Relaxed structures: Pm-3m KMgH3(110) on I-42d CuGaSe2(101)

3 cells of KMgH3(110) on 2 of CuGaSe2(101), with [1-10] along [010]; the film is strained by +3.8% and −0.4% in the plane and −0.6% along its normal. The learned potential PET-MAD placed the film on the substrate, for up to three pairs of terminations. DFT then relaxed up to 6 Å on each side of the interface, with the rest of the substrate held and the rest of the film rigid, and the same atoms of each slab alone.

The interface (20 Cu, 20 Ga, 63 H, 21 K, 21 Mg and 40 Se atoms), relaxed in r2SCAN+rVV10:
185
Lattice="5.5943 0 0 0 12.3769 0 0 0 57.6" pbc="T T F"
Se 4.212 5.305 6.827
Se 1.415 11.493 6.827
Se 1.314 2.914 7.838
Se 4.111 9.103 7.838
Ga 2.404 0.838 8.015
Ga 5.201 7.027 8.015
Ga 2.785 4.657 8.612
Ga 5.582 10.845 8.612
Se 4.281 0.423 9.391
Se 1.484 6.612 9.391
Cu 0.112 2.336 9.831
Cu 2.91 8.524 9.831
Se 4.198 4.105 10.528
Se 1.401 10.294 10.528
Cu 5.562 5.978 11.144
Cu 2.765 12.167 11.144
Se 1.393 1.666 11.762
Se 4.191 7.855 11.762
Ga 2.797 3.527 12.403
Ga 0 9.715 12.403
Se 1.377 5.39 13.027
Se 4.174 11.579 13.027
Ga 0 1.065 13.651
Ga 2.797 7.253 13.651
Se 4.196 2.938 14.294
Se 1.399 9.126 14.294
Cu 0 4.791 14.898
Cu 2.797 10.98 14.898
Se 1.42 0.466 15.522
Se 4.217 6.654 15.522
Cu 2.797 2.329 16.146
Cu 0 8.518 16.146
Se 1.399 4.183 16.75
Se 4.196 10.371 16.75
Ga 2.797 6.055 17.393
Ga 0 12.244 17.393
Se 4.174 1.73 18.017
Se 1.377 7.919 18.017
Ga 0 3.593 18.641
Ga 2.797 9.782 18.641
Se 4.196 5.466 19.284
Se 1.399 11.655 19.284
Cu 2.797 1.131 19.889
Cu 0 7.32 19.889
Se 1.42 2.994 20.512
Se 4.217 9.183 20.512
Cu 2.797 4.858 21.136
Cu 0 11.046 21.136
Se 4.196 0.523 21.741
Se 1.399 6.711 21.741
Ga 0 2.396 22.384
Ga 2.797 8.584 22.384
Se 4.174 4.259 23.008
Se 1.377 10.447 23.008
Ga 0 6.122 23.631
Ga 2.797 12.31 23.631
Se 1.399 1.806 24.274
Se 4.196 7.995 24.274
Cu 2.797 3.66 24.879
Cu 0 9.848 24.879
Se 1.42 5.523 25.503
Se 4.217 11.711 25.503
Cu 5.545 1.22 26.093
Cu 2.814 7.359 26.123
Se 4.178 3.075 26.735
Se 1.458 9.249 26.68
Ga 0.024 4.895 27.417
Ga 2.799 11.153 27.37
Se 1.343 0.612 27.932
Se 4.225 6.807 27.972
Ga 0.043 8.72 28.547
Ga 2.788 2.431 28.618
Se 4.32 10.643 29.192
Se 1.359 4.289 29.39
Cu 2.53 6.387 29.516
Cu 0.23 0.177 29.997
Cu 3.354 8.908 30.43
Se 4.033 1.658 30.459
Se 1.197 8.085 30.529
Cu 5.301 3.574 31.112
H 1.17 0.217 31.262
H 4.389 4.91 31.435
H 3.971 8.815 31.875
K 2.754 11.108 32.478
H 0.188 3.058 32.607
Mg 5.591 0.64 32.684
K 2.711 3.005 32.831
K 2.791 6.92 32.947
Mg 5.496 8.981 32.893
H 5.471 10.994 32.944
Mg 5.48 5.146 33.024
H 5.539 6.997 33.181
H 4.146 0.884 34.005
H 1.36 0.823 34.09
H 1.455 9.041 34.112
H 1.393 4.952 34.222
H 4.13 4.894 34.321
H 4.244 8.999 34.398
Mg 2.752 0.789 35.53
K 5.553 2.833 35.58
H 2.742 2.86 35.594
Mg 2.773 9.085 35.593
H 2.765 11.149 35.553
K 5.557 11.112 35.589
Mg 2.745 4.933 35.676
H 2.743 6.976 35.669
K 5.554 7.037 35.729
H 4.168 0.81 36.943
H 1.353 0.807 36.965
H 1.338 4.915 37.018
H 4.142 4.921 37.042
H 1.341 9.081 36.978
H 4.122 9.074 37.061
Mg 5.548 0.809 38.405
K 2.751 2.872 38.405
H 5.548 2.872 38.405
Mg 5.548 4.935 38.405
K 2.751 6.998 38.405
H 5.548 6.998 38.405
Mg 5.548 9.061 38.405
K 2.751 11.123 38.405
H 5.548 11.123 38.405
H 1.353 0.809 39.802
H 4.15 0.809 39.802
H 1.353 4.935 39.802
H 4.15 4.935 39.802
H 1.353 9.061 39.802
H 4.15 9.061 39.802
Mg 2.751 0.809 41.199
H 2.751 2.872 41.199
K 5.548 2.872 41.199
Mg 2.751 4.935 41.199
H 2.751 6.998 41.199
K 5.548 6.998 41.199
Mg 2.751 9.061 41.199
H 2.751 11.123 41.199
K 5.548 11.123 41.199
H 1.353 0.809 42.596
H 4.15 0.809 42.596
H 1.353 4.935 42.596
H 4.15 4.935 42.596
H 1.353 9.061 42.596
H 4.15 9.061 42.596
Mg 5.548 0.809 43.993
K 2.751 2.872 43.993
H 5.548 2.872 43.993
Mg 5.548 4.935 43.993
K 2.751 6.998 43.993
H 5.548 6.998 43.993
Mg 5.548 9.061 43.993
K 2.751 11.123 43.993
H 5.548 11.123 43.993
H 1.353 0.809 45.39
H 4.15 0.809 45.39
H 1.353 4.935 45.39
H 4.15 4.935 45.39
H 1.353 9.061 45.39
H 4.15 9.061 45.39
Mg 2.766 0.806 46.801
H 2.75 2.872 46.79
K 5.576 2.867 46.756
Mg 2.766 4.931 46.801
H 2.75 6.998 46.79
K 5.576 6.992 46.756
Mg 2.766 9.057 46.801
H 2.75 11.124 46.79
K 5.576 11.118 46.756
H 4.229 0.808 48.026
H 4.229 4.933 48.026
H 4.229 9.059 48.026
H 1.472 0.809 48.316
H 1.472 4.934 48.316
H 1.472 9.06 48.316
Mg 5.462 0.802 49.439
Mg 5.462 4.928 49.439
Mg 5.462 9.054 49.439
H 0.107 2.869 49.456
H 0.107 6.995 49.456
H 0.107 11.121 49.456
K 2.879 2.868 49.805
K 2.879 6.994 49.805
K 2.879 11.119 49.805
H 4.28 0.801 50.813
H 4.28 4.927 50.813
H 4.28 9.052 50.813

The strained slab of Pm-3m KMgH3(110) alone (63 H, 21 K and 21 Mg atoms), relaxed in r2SCAN+rVV10:
105
Lattice="5.5943 0 0 0 12.3769 0 0 0 33.6" pbc="T T F"
H 1.391 0.792 7.203
H 4.189 4.918 7.202
H 4.208 9.06 7.19
K 2.788 2.856 8.222
K 2.822 6.987 8.223
K 2.79 11.11 8.2
H 0.072 6.994 8.543
Mg 0.178 0.796 8.566
H 5.578 2.859 8.56
Mg 5.4 4.917 8.558
Mg 5.405 9.058 8.558
H 5.577 11.124 8.569
H 4.112 0.803 9.666
H 1.435 4.907 9.671
H 1.438 9.082 9.669
H 1.336 0.814 10.009
H 4.205 4.959 9.994
H 4.201 9.032 9.985
Mg 2.776 0.803 11.21
H 2.777 2.873 11.211
Mg 2.756 4.929 11.208
H 2.724 6.996 11.206
K 5.551 6.994 11.24
Mg 2.756 9.057 11.206
H 2.773 11.121 11.211
K 5.564 11.119 11.247
K 5.567 2.869 11.251
H 4.187 0.809 12.579
H 1.335 4.927 12.58
H 1.336 9.067 12.581
H 1.397 0.808 12.664
H 4.126 4.94 12.657
H 4.125 9.055 12.657
Mg 5.555 0.809 14.002
K 2.758 2.871 14.002
H 5.555 2.871 14.002
Mg 5.555 4.934 14.002
K 2.758 6.997 14.002
H 5.555 6.997 14.002
Mg 5.555 9.06 14.002
K 2.758 11.123 14.002
H 5.555 11.123 14.002
H 1.359 0.809 15.399
H 4.156 0.809 15.399
H 1.359 4.934 15.399
H 4.156 4.934 15.399
H 1.359 9.06 15.399
H 4.156 9.06 15.399
Mg 2.758 0.809 16.796
H 2.758 2.871 16.796
K 5.555 2.871 16.796
Mg 2.758 4.934 16.796
H 2.758 6.997 16.796
K 5.555 6.997 16.796
Mg 2.758 9.06 16.796
H 2.758 11.123 16.796
K 5.555 11.123 16.796
H 1.359 0.809 18.193
H 4.156 0.809 18.193
H 1.359 4.934 18.193
H 4.156 4.934 18.193
H 1.359 9.06 18.193
H 4.156 9.06 18.193
Mg 5.555 0.809 19.59
K 2.758 2.871 19.59
H 5.555 2.871 19.59
Mg 5.555 4.934 19.59
K 2.758 6.997 19.59
H 5.555 6.997 19.59
Mg 5.555 9.06 19.59
K 2.758 11.123 19.59
H 5.555 11.123 19.59
H 1.359 0.809 20.987
H 4.156 0.809 20.987
H 1.359 4.934 20.987
H 4.156 4.934 20.987
H 1.359 9.06 20.987
H 4.156 9.06 20.987
Mg 2.773 0.805 22.398
H 2.756 2.872 22.387
K 5.582 2.866 22.353
Mg 2.773 4.931 22.398
H 2.756 6.997 22.387
K 5.582 6.992 22.353
Mg 2.773 9.056 22.398
H 2.756 11.123 22.387
K 5.582 11.117 22.353
H 4.236 0.807 23.623
H 4.236 4.932 23.623
H 4.236 9.058 23.623
H 1.479 0.808 23.912
H 1.479 4.934 23.912
H 1.479 9.059 23.912
Mg 5.469 0.802 25.036
Mg 5.469 4.927 25.036
Mg 5.469 9.053 25.036
H 0.114 2.869 25.053
H 0.114 6.994 25.053
H 0.114 11.12 25.053
K 2.885 2.867 25.402
K 2.885 6.993 25.402
K 2.885 11.118 25.402
H 4.287 0.8 26.41
H 4.287 4.926 26.41
H 4.287 9.052 26.41

The interface (20 Cu, 20 Ga, 63 H, 21 K, 21 Mg and 40 Se atoms), relaxed in r2SCAN+rVV10:
185
Lattice="5.5943 0 0 0 12.3769 0 0 0 57.6" pbc="T T F"
Se 3.815 1.667 6.731
Se 1.018 7.855 6.731
Cu 5.514 0.382 7.422
Cu 2.717 6.571 7.422
Cu 5.272 2.949 8.017
Cu 2.475 9.137 8.017
Se 4.3 5.226 8.314
Se 1.503 11.415 8.314
Ga 2.882 1.01 8.823
Ga 0.085 7.199 8.823
Se 1.42 2.841 9.568
Se 4.217 9.029 9.568
Ga 2.802 4.752 10.164
Ga 0.004 10.941 10.164
Se 4.192 0.419 10.803
Se 1.395 6.607 10.803
Cu 5.589 2.265 11.406
Cu 2.792 8.454 11.406
Se 4.217 4.126 12.03
Se 1.42 10.314 12.03
Cu 0 5.989 12.654
Cu 2.797 12.177 12.654
Se 1.399 1.654 13.258
Se 4.196 7.842 13.258
Ga 2.797 3.527 13.901
Ga 0 9.715 13.901
Se 1.377 5.39 14.525
Se 4.174 11.579 14.525
Ga 0 1.065 15.149
Ga 2.797 7.253 15.149
Se 4.196 2.938 15.792
Se 1.399 9.126 15.792
Cu 0 4.791 16.396
Cu 2.797 10.98 16.396
Se 1.42 0.466 17.02
Se 4.217 6.654 17.02
Cu 2.797 2.329 17.644
Cu 0 8.518 17.644
Se 1.399 4.183 18.248
Se 4.196 10.371 18.248
Ga 2.797 6.055 18.891
Ga 0 12.244 18.891
Se 4.174 1.73 19.515
Se 1.377 7.919 19.515
Ga 0 3.593 20.139
Ga 2.797 9.782 20.139
Se 4.196 5.466 20.782
Se 1.399 11.655 20.782
Cu 2.797 1.131 21.386
Cu 0 7.32 21.386
Se 1.42 2.994 22.01
Se 4.217 9.183 22.01
Cu 2.797 4.858 22.634
Cu 0 11.046 22.634
Se 4.196 0.523 23.238
Se 1.399 6.711 23.238
Ga 0 2.396 23.881
Ga 2.797 8.584 23.881
Se 4.174 4.259 24.505
Se 1.377 10.447 24.505
Ga 0 6.122 25.129
Ga 2.797 12.31 25.129
Se 1.375 1.782 25.77
Se 4.19 7.978 25.791
Cu 2.686 3.689 26.292
Cu 5.581 9.844 26.369
Se 1.4 5.556 27.038
Se 4.226 11.715 27.001
Cu 0.066 1.157 27.698
Cu 2.875 7.347 27.707
Se 4.202 3.062 28.029
Se 1.446 9.214 28.175
Ga 5.478 4.94 28.821
Ga 2.785 11.127 28.864
Se 1.434 0.596 29.583
Se 4.124 6.757 29.676
Ga 2.874 2.486 29.895
Ga 0.061 8.621 30.034
Se 4.312 10.524 30.629
Se 1.211 4.073 30.658
H 3.843 2.477 31.212
H 0.907 8.05 31.329
H 1.496 11.15 31.993
Mg 5.516 3.009 32.749
K 2.683 0.814 32.766
K 2.821 5.388 32.849
H 5.516 1.072 32.904
H 5.469 5.536 32.922
Mg 0.016 11.301 32.939
K 2.677 9.328 32.983
Mg 5.565 7.41 33.085
H 5.442 9.288 33.244
H 1.349 3.198 34.114
H 4.11 3.233 34.078
H 4.076 11.413 34.23
H 1.419 7.323 34.302
H 4.082 7.32 34.311
H 1.235 11.424 34.535
H 2.755 1.148 35.638
Mg 2.736 3.171 35.588
H 2.742 5.233 35.645
K 5.54 5.221 35.635
K 5.534 1.11 35.651
Mg 2.752 7.314 35.723
Mg 2.726 11.432 35.701
H 2.749 9.354 35.755
K 5.532 9.401 35.781
H 1.338 3.184 37.024
H 4.154 3.191 37.014
H 1.342 7.291 37.085
H 4.149 7.288 37.094
H 4.16 11.449 37.067
H 1.388 11.447 37.164
K 2.748 1.12 38.47
H 5.545 1.12 38.47
Mg 5.545 3.183 38.47
K 2.748 5.246 38.47
H 5.545 5.246 38.47
Mg 5.545 7.309 38.47
K 2.748 9.372 38.47
H 5.545 9.372 38.47
Mg 5.545 11.434 38.47
H 1.35 3.183 39.867
H 4.147 3.183 39.867
H 1.35 7.309 39.867
H 4.147 7.309 39.867
H 1.35 11.434 39.867
H 4.147 11.434 39.867
H 2.748 1.12 41.264
K 5.545 1.12 41.264
Mg 2.748 3.183 41.264
H 2.748 5.246 41.264
K 5.545 5.246 41.264
Mg 2.748 7.309 41.264
H 2.748 9.372 41.264
K 5.545 9.372 41.264
Mg 2.748 11.434 41.264
H 1.35 3.183 42.661
H 4.147 3.183 42.661
H 1.35 7.309 42.661
H 4.147 7.309 42.661
H 1.35 11.434 42.661
H 4.147 11.434 42.661
K 2.748 1.12 44.058
H 5.545 1.12 44.058
Mg 5.545 3.183 44.058
K 2.748 5.246 44.058
H 5.545 5.246 44.058
Mg 5.545 7.309 44.058
K 2.748 9.372 44.058
H 5.545 9.372 44.058
Mg 5.545 11.434 44.058
H 1.35 3.183 45.455
H 4.147 3.183 45.455
H 1.35 7.309 45.455
H 4.147 7.309 45.455
H 1.35 11.434 45.455
H 4.147 11.434 45.455
K 5.518 1.115 46.822
K 5.518 5.241 46.822
K 5.518 9.366 46.822
H 2.75 1.121 46.856
Mg 2.733 3.18 46.867
H 2.75 5.246 46.856
Mg 2.733 7.305 46.867
H 2.75 9.372 46.856
Mg 2.733 11.431 46.867
H 1.27 3.181 48.091
H 1.27 7.307 48.091
H 1.27 11.433 48.091
H 4.027 3.183 48.381
H 4.027 7.308 48.381
H 4.027 11.434 48.381
H 5.392 1.118 49.522
Mg 0.037 3.176 49.505
H 5.392 5.243 49.522
Mg 0.037 7.302 49.505
H 5.392 9.369 49.522
Mg 0.037 11.427 49.505
K 2.621 1.116 49.871
K 2.621 5.242 49.871
K 2.621 9.367 49.871
H 1.219 3.175 50.879
H 1.219 7.301 50.879
H 1.219 11.426 50.879
